Relaxed structures from a DFT study of interstitial O near the interface of amorphous HfO2 on amorphous In3GaZn2O8

They can include metastable forms and reference structures, such as a clean host or a free molecule. Learned potentials proposed many of the starting structures, and made any amorphous part.

A periodic cell (Ga10Hf40In30O161Zn20), relaxed in r2SCAN:
261
Lattice="11 0 0 0 11 0 0 0 26.6804" pbc="T T T"
O 4.349 5.735 0.326
In 1.726 9.243 0.26
O 5.066 0.003 0.51
Ga 0.833 4.077 0.739
O 3.475 8.254 0.726
O 10.503 5.387 0.906
In 9.621 1.828 0.951
Zn 5.07 1.871 1.078
O 0.405 7.778 1.123
O 7.001 5.292 1.426
Zn 6.902 7.38 1.421
O 7.411 9.651 1.477
O 8.85 7.338 1.579
In 9.609 9.388 1.789
O 0.582 2.603 1.909
O 0.696 10.209 1.894
In 1.881 0.946 1.97
O 1.943 5.052 1.963
In 4.867 9.5 1.957
In 3.659 6.501 2.109
Zn 7.211 0.41 2.276
In 8.882 5.256 2.333
O 3.57 2.148 2.41
Ga 0.732 6.447 2.4
O 9.224 0.403 2.482
O 6.425 2.27 2.501
Zn 5.928 4.115 2.468
O 9.139 3.189 2.758
O 5.386 7.602 2.761
O 3.124 10.4 2.921
Zn 3.022 3.792 3.268
O 2.111 7.329 3.299
O 4.593 5.013 3.468
O 5.781 10.704 3.544
O 10.505 5.913 3.657
In 1.532 9.243 3.697
Zn 4.233 0.844 3.827
O 10.263 9.083 3.877
Zn 7.752 2.408 3.958
In 10.979 3.366 3.979
O 7.887 5.62 4.226
O 0.672 1.269 4.27
In 9.935 0.111 4.522
O 1.835 3.955 4.747
In 5.771 6.584 4.668
In 9.241 7.37 4.654
O 7.292 8.1 4.867
O 8.002 0.681 4.961
In 6.642 9.944 5.332
O 3.471 1.327 5.475
O 9.792 3.673 5.644
O 7.058 3.084 5.653
O 3.82 6.915 5.654
Ga 8.085 4.648 5.839
O 1.854 9.308 5.753
In 2.546 5.303 6.148
In 1.523 1.144 6.238
O 4.741 9.706 6.321
O 6.308 5.504 6.355
O 10.647 0.024 6.525
O 9.963 7.907 6.52
Ga 3.356 8.469 6.517
Zn 5.486 3.598 6.758
Ga 4.238 0.405 6.889
In 7.597 1.43 6.986
Zn 0.337 9.174 6.984
O 7.438 10.359 7.229
O 3.763 4.157 7.346
O 5.531 1.576 7.406
O 8.794 5.325 7.45
O 1.013 5.511 7.491
In 10.557 3.962 7.679
O 2.724 0.273 7.905
O 0.836 2.238 7.926
Ga 9.177 7.073 7.914
O 9.062 2.327 8.088
Zn 6.597 5.945 8.223
O 2.867 8.066 8.255
In 10.284 0.565 8.565
O 7.549 7.564 8.643
O 6.311 4.051 8.684
O 0.499 9.754 8.866
Zn 1.48 6.722 8.981
In 7.021 9.575 9.094
O 10.415 7.032 9.289
Zn 5.39 1.245 9.412
Zn 2.085 1.862 9.379
In 4.176 4.319 9.355
In 2.648 9.751 9.538
O 4.979 10.316 9.606
O 7.258 1.238 9.701
O 9.04 10.017 9.726
In 7.953 3.364 9.761
O 9.997 4.246 9.791
O 3.959 2.369 9.918
O 5.529 6.466 10.097
O 2.692 5.634 10.207
Ga 10.523 8.809 10.266
O 10.404 1.178 10.526
O 1.365 8.009 10.703
O 2.312 0.406 10.758
Ga 9.814 5.925 10.773
O 5.265 5.202 10.916
O 1.598 2.94 11.13
In 8.485 0.546 11.234
O 8.057 5.309 11.226
In 3.743 7.131 11.236
O 6.688 9.116 11.203
O 9.246 7.703 11.394
In 7.127 7.127 11.519
In 10.562 3.027 11.566
O 3.564 9.125 11.625
Ga 5.163 10.099 11.587
O 8.455 2.685 11.758
Zn 0.768 0.417 11.88
In 3.548 1.854 11.971
In 2.001 4.733 12.104
O 10.862 9.709 12.081
O 5.448 0.862 12.236
O 10.879 5.254 12.172
O 3.83 3.849 12.541
O 5.316 6.877 12.762
In 1.375 8.362 12.792
Zn 8.064 4.192 12.912
O 8.117 10.718 13.074
O 10.786 1.535 13.161
Ga 4.965 5.086 13.207
O 2.549 6.563 13.178
In 9.227 8.87 13.175
O 2.538 0.933 13.577
O 5.222 9.873 13.728
O 6.405 4.138 13.789
O 10.738 7.548 13.92
O 7.73 7.631 13.912
O 1.155 3.924 13.986
Hf 6.358 0.452 14.24
Zn 5.889 8.104 14.163
O 9.197 4.614 14.42
Hf 10.98 5.607 14.385
Zn 3.384 10.364 14.366
Zn 9.754 0.726 14.677
Hf 1.154 2.037 14.701
O 2.264 8.759 14.688
O 4.343 5.335 15.027
O 5.191 1.949 15.088
O 8.064 0.435 15.421
Hf 3.151 6.977 15.367
O 0.446 10.915 15.382
Zn 8.273 6.713 15.524
O 10.406 2.406 15.692
Hf 5.794 3.931 15.75
O 1.489 5.921 15.846
O 4.87 8.016 15.768
O 2.449 2.392 16.228
O 5.846 10.795 16.207
O 9.995 5.977 16.256
O 3.103 10.742 16.308
O 7.473 2.823 16.373
Hf 9.246 3.877 16.431
O 6.947 5.477 16.372
Hf 1.36 9.743 16.671
Hf 4.333 1.234 16.852
O 7.653 7.992 16.991
Hf 7.779 0.949 17.337
O 4.654 3.421 17.344
O 2.506 7.824 17.316
Hf 5.818 8.984 17.258
O 10.806 8.306 17.378
O 0.13 4.126 17.592
Hf 0.644 6.433 17.665
O 9.471 10.706 17.668
Hf 2.01 3.33 17.914
O 8.619 4.664 18.214
O 5.935 1.295 18.329
O 9.227 2.098 18.266
Hf 7.069 6.036 18.34
Hf 9.045 8.824 18.324
O 5.327 7.418 18.465
O 1.284 10.68 18.476
O 4.479 9.93 18.56
O 7.227 10.045 18.556
O 3.353 1.899 18.682
O 2.182 5.192 18.728
O 0.883 2.148 19.123
Hf 10.478 0.575 19.237
O 5.979 4.831 19.343
Hf 5.228 3.018 19.441
Hf 10.044 3.691 19.435
Hf 3.585 8.16 19.363
O 10.672 5.882 19.506
O 8.341 7.206 19.472
O 1.472 7.727 19.747
O 10.007 9.492 19.998
Hf 2.498 0.674 20.087
Hf 5.909 10.733 20.071
O 6.815 2.446 20.508
Hf 1.519 5.787 20.647
O 4.508 1.058 20.737
O 9.819 1.952 20.715
O 8.707 4.514 20.732
O 3.618 6.603 20.663
O 2.718 9.707 20.737
O 5.104 9.072 20.943
O 0.635 0.19 21.008
O 0.481 4.002 21.041
O 4.271 3.707 21.134
Hf 9.287 6.361 21.134
Hf 0.697 9.08 21.196
O 7.347 10.703 21.414
O 2.292 1.932 21.713
O 0.091 6.985 21.888
Hf 7.487 3.486 21.996
Hf 0.312 2.151 22.084
O 8.02 7.622 22.086
Hf 4.394 5.503 22.213
O 6.407 5.206 22.382
O 2.256 5.641 22.539
Hf 4.141 2.16 22.649
Hf 3.904 9.139 22.594
Hf 8.204 9.534 22.67
O 1.957 8.566 22.825
O 10.218 9.404 22.8
O 4.183 0.039 23.117
O 8.856 5.374 23.083
O 6.183 2.365 23.256
O 8.893 2.615 23.28
O 4.798 7.369 23.282
O 4.031 4.062 23.622
O 0.6 0.674 23.726
O 0.433 3.255 23.816
Hf 7.258 6.589 23.801
Hf 1.348 6.869 23.829
O 7.272 8.649 24.269
O 8.614 10.921 24.261
Hf 9.72 4.209 24.543
O 3.208 1.844 24.557
Hf 7.519 1.707 24.68
Hf 10.506 10.25 24.695
O 6.13 0.188 24.918
O 10.93 5.908 24.907
O 3.744 9.201 24.863
O 5.759 5.789 24.997
O 2.799 6.304 25.058
O 0.58 8.502 25.241
Hf 4.123 0.124 25.258
Hf 1.17 1.895 25.267
O 8.045 3.508 25.497
O 8.402 6.265 25.493
Hf 3.861 4.309 25.594
Hf 4.487 7.378 25.589
Hf 7.276 9.892 26.078
O 10.841 0.568 26.204
O 10.597 3.122 26.198
O 9.286 9.15 26.221
O 5.295 3.134 26.34
O 2.17 3.505 26.282
Zn 6.754 4.682 26.305
Hf 10.027 7.111 26.354
O 2.382 0.308 26.505
O 7.923 0.961 26.643
O 6.04 8.286 26.561

A periodic cell (Ga10Hf40In30O161Zn20), relaxed in r2SCAN:
261
Lattice="11 0 0 0 11 0 0 0 26.6804" pbc="T T T"
O 4.351 5.738 0.328
In 1.724 9.247 0.265
O 5.067 0.009 0.51
Ga 0.837 4.082 0.744
O 3.474 8.258 0.722
O 10.505 5.391 0.909
In 9.622 1.834 0.952
Zn 5.064 1.875 1.082
O 0.405 7.781 1.127
O 7.004 5.297 1.424
Zn 6.903 7.383 1.419
O 7.411 9.655 1.477
O 8.85 7.34 1.579
In 9.606 9.389 1.79
O 0.583 2.611 1.915
O 0.692 10.213 1.894
In 1.876 0.952 1.981
O 1.942 5.056 1.973
In 4.862 9.505 1.952
In 3.654 6.506 2.106
Zn 7.213 0.42 2.271
In 8.883 5.26 2.336
O 3.566 2.156 2.414
Ga 0.73 6.452 2.408
O 9.226 0.406 2.477
O 6.426 2.276 2.499
Zn 5.924 4.119 2.454
O 9.14 3.194 2.754
O 5.383 7.607 2.752
O 3.122 10.405 2.92
Zn 3.023 3.798 3.283
O 2.111 7.339 3.296
O 4.595 5.018 3.46
O 5.775 10.711 3.531
O 10.503 5.918 3.664
In 1.525 9.25 3.693
Zn 4.231 0.852 3.828
O 10.254 9.084 3.88
Zn 7.748 2.433 3.959
In 10.986 3.37 3.983
O 7.883 5.62 4.227
O 0.681 1.262 4.257
In 9.931 0.118 4.515
In 5.763 6.584 4.65
In 9.232 7.372 4.664
O 1.842 3.956 4.767
O 7.994 0.695 4.938
O 7.279 8.1 4.864
In 6.63 9.947 5.31
O 3.48 1.337 5.48
O 9.775 3.639 5.633
O 7.037 3.1 5.66
O 3.824 6.915 5.651
O 1.844 9.324 5.745
Ga 8.078 4.652 5.846
In 1.524 1.126 6.226
In 2.578 5.282 6.19
O 6.308 5.522 6.347
O 4.738 9.709 6.324
O 10.639 0.025 6.515
O 9.915 7.922 6.54
Ga 3.344 8.471 6.503
Zn 5.487 3.596 6.822
Ga 4.245 0.412 6.896
In 7.607 1.439 6.957
Zn 0.322 9.163 6.975
O 7.453 10.362 7.191
O 5.545 1.578 7.412
O 3.8 4.213 7.437
O 8.817 5.315 7.431
O 1.008 5.508 7.485
In 10.557 3.962 7.666
O 2.72 0.285 7.892
O 0.828 2.237 7.909
Ga 9.155 7.049 7.928
O 9.056 2.321 8.089
Zn 6.367 6.093 8.149
O 2.811 8.07 8.224
In 10.29 0.562 8.561
O 6.334 4.096 8.741
O 7.551 7.572 8.727
O 0.485 9.748 8.852
Zn 1.472 6.696 8.988
In 7.01 9.686 9.073
Zn 2.112 1.931 9.331
O 10.404 7.005 9.287
Zn 5.378 1.315 9.427
In 4.315 4.468 9.459
In 2.634 9.753 9.504
O 4.947 10.37 9.586
O 7.251 1.191 9.693
O 9.042 10.018 9.72
In 7.974 3.357 9.756
O 10.017 4.229 9.794
O 5.279 6.502 9.779
O 3.942 2.444 9.9
Ga 10.504 8.783 10.244
O 2.662 5.602 10.257
O 10.39 1.181 10.521
O 2.25 0.41 10.708
O 1.34 7.994 10.68
Ga 9.785 5.893 10.778
In 7.017 7.088 10.972
In 3.794 7.143 11.143
In 8.48 0.54 11.245
O 1.622 2.938 11.179
O 7.988 5.261 11.167
O 6.686 9.134 11.159
O 9.161 7.652 11.339
In 10.572 3.011 11.575
O 4.862 4.416 11.616
O 3.548 9.127 11.585
Ga 5.155 10.099 11.559
Zn 0.714 0.366 11.848
O 8.457 2.679 11.764
In 3.49 1.751 11.895
In 1.991 4.761 12.105
O 10.819 9.657 12.067
O 5.426 0.866 12.213
O 10.849 5.218 12.18
O 3.899 3.779 12.592
O 5.468 6.903 12.585
In 1.38 8.318 12.758
Zn 8.054 4.202 12.901
O 2.651 6.557 13.137
In 9.163 8.787 13.111
O 8.099 10.71 13.077
O 10.791 1.503 13.155
Ga 5.129 5.247 13.33
O 2.547 0.917 13.573
O 5.202 9.877 13.688
O 6.456 4.153 13.891
O 10.749 7.481 13.857
O 1.208 3.91 13.972
O 7.77 7.752 14.148
Zn 5.928 8.126 14.056
Hf 6.35 0.444 14.231
O 9.204 4.58 14.425
Hf 10.975 5.574 14.389
Zn 3.377 10.338 14.357
Zn 9.746 0.697 14.659
Hf 1.154 2.009 14.697
O 2.242 8.743 14.663
O 4.357 5.358 15.028
O 5.201 1.944 15.117
O 8.053 0.476 15.421
Hf 3.149 7.009 15.377
O 0.446 10.915 15.387
Zn 8.3 6.714 15.614
O 10.414 2.402 15.678
O 4.899 8.013 15.705
Hf 5.804 3.91 15.817
O 1.501 5.914 15.834
O 2.445 2.352 16.227
O 5.839 10.764 16.186
O 10.011 5.954 16.265
O 3.099 10.706 16.3
O 7.467 2.831 16.429
Hf 9.258 3.859 16.441
O 6.936 5.475 16.417
Hf 1.342 9.738 16.683
Hf 4.323 1.194 16.855
O 7.646 7.956 17.083
Hf 5.821 8.953 17.234
Hf 7.787 0.939 17.345
O 2.507 7.83 17.3
O 4.588 3.433 17.367
O 10.801 8.289 17.39
O 0.155 4.115 17.589
Hf 0.655 6.413 17.662
O 9.482 10.698 17.674
Hf 2.047 3.321 17.908
O 8.644 4.67 18.223
O 5.931 1.291 18.318
O 9.248 2.097 18.258
Hf 7.085 6.033 18.375
Hf 9.05 8.822 18.353
O 5.31 7.402 18.454
O 4.492 9.922 18.544
O 7.23 10.053 18.546
O 1.284 10.675 18.482
O 3.357 1.863 18.68
O 2.193 5.191 18.727
O 0.902 2.151 19.131
Hf 10.488 0.58 19.239
Hf 10.067 3.693 19.437
O 5.984 4.811 19.35
Hf 3.601 8.162 19.376
Hf 5.226 3.003 19.45
O 10.69 5.878 19.511
O 8.358 7.203 19.512
O 1.49 7.73 19.754
O 10.012 9.5 20.016
Hf 2.5 0.677 20.104
Hf 5.909 10.725 20.059
O 6.822 2.43 20.506
Hf 1.536 5.787 20.647
O 4.515 1.056 20.739
O 9.826 1.956 20.714
O 8.719 4.507 20.735
O 3.63 6.595 20.667
O 2.723 9.714 20.746
O 5.097 9.06 20.928
O 0.637 0.193 21.017
O 4.274 3.7 21.14
O 0.49 4.004 21.052
Hf 9.305 6.35 21.153
Hf 0.706 9.081 21.204
O 7.34 10.68 21.409
O 2.297 1.933 21.726
O 0.108 6.986 21.893
Hf 7.496 3.477 21.989
Hf 0.314 2.153 22.091
O 8.037 7.616 22.101
Hf 4.404 5.5 22.219
O 6.418 5.2 22.383
O 2.266 5.641 22.543
Hf 3.911 9.138 22.599
Hf 4.148 2.158 22.657
Hf 8.212 9.53 22.674
O 1.967 8.568 22.832
O 10.228 9.402 22.808
O 4.19 0.039 23.119
O 8.865 5.37 23.089
O 6.191 2.363 23.254
O 8.903 2.612 23.279
O 4.809 7.369 23.281
O 4.04 4.059 23.627
O 0.606 0.675 23.732
O 0.441 3.256 23.823
Hf 7.265 6.587 23.806
Hf 1.354 6.869 23.831
O 7.275 8.65 24.271
O 8.619 10.922 24.26
Hf 9.729 4.207 24.547
O 3.216 1.844 24.564
Hf 7.526 1.706 24.68
Hf 10.511 10.251 24.699
O 6.134 0.189 24.919
O 10.935 5.908 24.91
O 3.752 9.2 24.861
O 5.762 5.789 24.999
O 2.806 6.303 25.058
O 0.585 8.503 25.245
Hf 4.127 0.123 25.262
Hf 1.176 1.895 25.275
O 8.051 3.507 25.497
O 8.406 6.265 25.496
Hf 3.865 4.31 25.598
Hf 4.491 7.378 25.59
Hf 7.281 9.894 26.079
O 10.843 0.57 26.209
O 10.603 3.124 26.202
O 9.289 9.151 26.221
O 5.299 3.139 26.346
O 2.174 3.507 26.288
Zn 6.762 4.681 26.304
Hf 10.032 7.112 26.357
O 2.384 0.309 26.507
O 7.927 0.962 26.642
O 6.042 8.29 26.561

A periodic cell (Ga10Hf40In30O161Zn20, charge +2), relaxed in r2SCAN:
261
Lattice="11 0 0 0 11 0 0 0 26.6804" pbc="T T T"
O 7.906 0.943 0.007
O 4.352 5.738 0.334
In 1.716 9.248 0.264
O 5.06 0.022 0.525
Ga 0.839 4.087 0.745
O 3.465 8.258 0.725
O 10.501 5.395 0.915
In 9.631 1.836 0.956
Zn 5.025 1.894 1.075
O 0.384 7.793 1.141
O 7.002 5.32 1.427
Zn 6.908 7.406 1.437
O 7.413 9.626 1.48
O 8.845 7.342 1.605
In 9.625 9.388 1.788
O 0.576 2.618 1.922
O 0.695 10.222 1.903
In 1.874 0.959 1.982
O 1.937 5.061 1.979
In 4.835 9.507 1.95
Zn 7.189 0.443 2.145
In 3.648 6.509 2.108
In 8.879 5.253 2.342
O 3.557 2.168 2.418
Zn 5.91 4.13 2.429
Ga 0.723 6.456 2.415
O 9.198 0.399 2.471
O 6.413 2.284 2.493
O 9.129 3.19 2.775
O 5.38 7.617 2.757
O 3.122 10.417 2.937
Zn 3.015 3.807 3.287
O 2.105 7.341 3.305
O 4.596 5.021 3.467
O 5.795 10.732 3.49
O 10.494 5.913 3.67
In 1.524 9.255 3.698
Zn 4.244 0.864 3.82
O 10.252 9.093 3.885
Zn 7.719 2.405 3.953
In 10.986 3.375 3.981
O 7.878 5.62 4.244
O 0.673 1.269 4.256
In 9.924 0.126 4.51
In 5.763 6.58 4.645
In 9.229 7.382 4.657
O 1.84 3.962 4.778
O 7.27 8.089 4.902
O 7.992 0.703 4.957
In 6.628 9.957 5.28
O 3.492 1.364 5.471
O 7.058 3.097 5.685
O 9.795 3.646 5.653
O 3.836 6.926 5.655
O 1.848 9.348 5.749
Ga 8.113 4.644 5.842
In 1.53 1.127 6.213
In 2.596 5.294 6.175
O 4.736 9.733 6.298
O 6.286 5.489 6.359
O 10.636 0.037 6.519
O 9.931 7.915 6.534
Ga 3.35 8.488 6.495
Zn 5.511 3.603 6.811
Ga 4.255 0.434 6.88
In 7.63 1.425 6.98
Zn 0.319 9.175 6.968
O 7.42 10.361 7.185
O 5.55 1.614 7.412
O 3.829 4.215 7.425
O 8.811 5.318 7.438
O 1.049 5.502 7.511
In 10.572 3.965 7.677
O 2.737 0.306 7.891
O 0.842 2.241 7.909
Ga 9.163 7.054 7.921
O 9.075 2.323 8.11
Zn 6.388 6.093 8.158
O 2.819 8.072 8.219
In 10.327 0.574 8.571
O 6.338 4.099 8.743
O 7.561 7.572 8.729
O 0.504 9.752 8.852
Zn 1.475 6.708 9.002
In 7.019 9.685 9.071
Zn 2.135 1.924 9.315
O 10.416 7.008 9.278
Zn 5.388 1.318 9.429
In 4.324 4.474 9.462
In 2.659 9.757 9.489
O 4.955 10.375 9.585
O 7.261 1.191 9.676
O 9.055 10.032 9.713
In 7.982 3.377 9.754
O 10.03 4.24 9.792
O 5.297 6.496 9.787
O 3.955 2.451 9.898
Ga 10.513 8.798 10.237
O 2.662 5.601 10.254
O 10.421 1.173 10.547
O 2.26 0.412 10.692
O 1.334 7.973 10.668
Ga 9.8 5.905 10.781
In 7.031 7.099 10.985
In 8.486 0.545 11.241
O 1.629 2.926 11.185
O 8.006 5.273 11.175
In 3.813 7.131 11.153
O 6.704 9.152 11.161
O 9.181 7.67 11.33
In 10.575 3.027 11.57
O 4.833 4.438 11.636
O 3.546 9.121 11.565
Ga 5.157 10.095 11.561
O 8.462 2.683 11.75
Zn 0.758 0.389 11.878
In 3.508 1.754 11.89
In 2 4.751 12.115
O 10.865 9.666 12.067
O 5.436 0.869 12.205
O 10.86 5.216 12.178
O 3.898 3.766 12.611
O 5.487 6.913 12.589
In 1.389 8.296 12.755
Zn 8.05 4.199 12.901
O 2.667 6.549 13.125
In 9.192 8.789 13.114
O 8.149 10.729 13.094
O 10.762 1.5 13.157
Ga 5.141 5.261 13.342
O 2.496 0.879 13.52
O 5.197 9.884 13.673
O 10.754 7.465 13.85
O 6.453 4.144 13.891
O 1.19 3.88 13.97
O 7.78 7.76 14.135
Zn 5.939 8.139 14.061
Hf 6.338 0.453 14.243
Zn 3.369 10.325 14.35
O 9.21 4.549 14.423
Hf 10.973 5.557 14.394
Zn 9.702 0.672 14.621
Hf 1.154 1.973 14.705
O 2.238 8.735 14.655
O 4.362 5.364 15.034
O 5.184 1.942 15.111
O 8.033 0.456 15.438
Hf 3.147 7.013 15.386
O 0.426 10.922 15.379
O 10.366 2.379 15.644
Zn 8.298 6.734 15.613
O 4.897 8.018 15.697
Hf 5.791 3.909 15.821
O 1.495 5.909 15.826
O 2.426 2.343 16.219
O 5.814 10.76 16.175
O 9.994 5.947 16.266
O 3.078 10.711 16.28
O 7.449 2.822 16.435
O 6.961 5.458 16.411
Hf 9.228 3.864 16.45
Hf 1.328 9.735 16.688
Hf 4.313 1.184 16.859
O 7.636 7.956 17.081
Hf 5.811 8.956 17.234
O 2.493 7.834 17.289
Hf 7.781 0.938 17.36
O 4.564 3.426 17.362
O 10.792 8.29 17.383
O 0.15 4.093 17.56
Hf 0.654 6.418 17.657
O 9.477 10.703 17.684
Hf 2.05 3.32 17.906
O 9.255 2.111 18.236
O 8.644 4.676 18.236
O 5.923 1.283 18.317
Hf 7.065 6.056 18.366
O 5.305 7.394 18.448
Hf 9.043 8.824 18.357
O 4.48 9.919 18.535
O 7.221 10.051 18.54
O 1.28 10.675 18.477
O 3.35 1.851 18.676
O 2.179 5.19 18.715
O 0.9 2.154 19.13
Hf 10.49 0.577 19.245
O 5.996 4.791 19.324
Hf 10.087 3.69 19.443
Hf 3.597 8.161 19.389
Hf 5.216 2.989 19.453
O 10.687 5.868 19.497
O 8.353 7.199 19.508
O 1.488 7.727 19.749
O 10.011 9.497 20.015
Hf 2.499 0.673 20.11
Hf 5.901 10.713 20.062
O 6.822 2.429 20.502
Hf 1.536 5.786 20.648
O 4.516 1.053 20.739
O 9.826 1.955 20.71
O 8.726 4.495 20.736
O 3.627 6.579 20.658
O 2.717 9.71 20.747
O 5.084 9.047 20.921
O 0.635 0.19 21.017
O 4.276 3.698 21.138
O 0.495 4 21.051
Hf 9.298 6.345 21.152
Hf 0.7 9.077 21.208
O 7.335 10.673 21.405
O 2.297 1.929 21.729
O 0.104 6.981 21.884
Hf 7.498 3.474 21.993
Hf 0.316 2.147 22.096
O 8.037 7.614 22.102
Hf 4.4 5.497 22.224
O 6.416 5.196 22.377
O 2.264 5.64 22.544
Hf 3.905 9.136 22.606
Hf 4.146 2.155 22.662
Hf 8.209 9.528 22.674
O 1.962 8.563 22.835
O 10.222 9.404 22.809
O 4.191 0.037 23.122
O 8.858 5.361 23.09
O 6.193 2.359 23.261
O 8.894 2.606 23.291
O 4.804 7.366 23.28
O 4.038 4.054 23.628
O 0.604 0.672 23.736
O 0.439 3.252 23.824
Hf 7.26 6.58 23.8
Hf 1.352 6.863 23.834
O 7.267 8.643 24.269
O 8.607 10.915 24.28
O 3.217 1.842 24.569
Hf 9.727 4.197 24.551
Hf 7.513 1.708 24.692
Hf 10.509 10.248 24.701
O 6.131 0.184 24.93
O 10.931 5.904 24.911
O 3.748 9.197 24.864
O 5.758 5.787 24.997
O 2.805 6.299 25.062
O 0.581 8.497 25.249
Hf 4.123 0.12 25.266
Hf 1.177 1.894 25.279
O 8.059 3.493 25.525
O 8.399 6.262 25.5
Hf 3.865 4.309 25.6
Hf 4.487 7.375 25.591
Hf 7.284 9.872 26.054
O 10.836 0.57 26.214
O 10.609 3.125 26.208
O 9.288 9.142 26.225
O 5.31 3.147 26.345
O 2.179 3.502 26.298
Zn 6.774 4.697 26.301
Hf 10.031 7.104 26.354
O 2.38 0.307 26.512
O 6.04 8.291 26.567
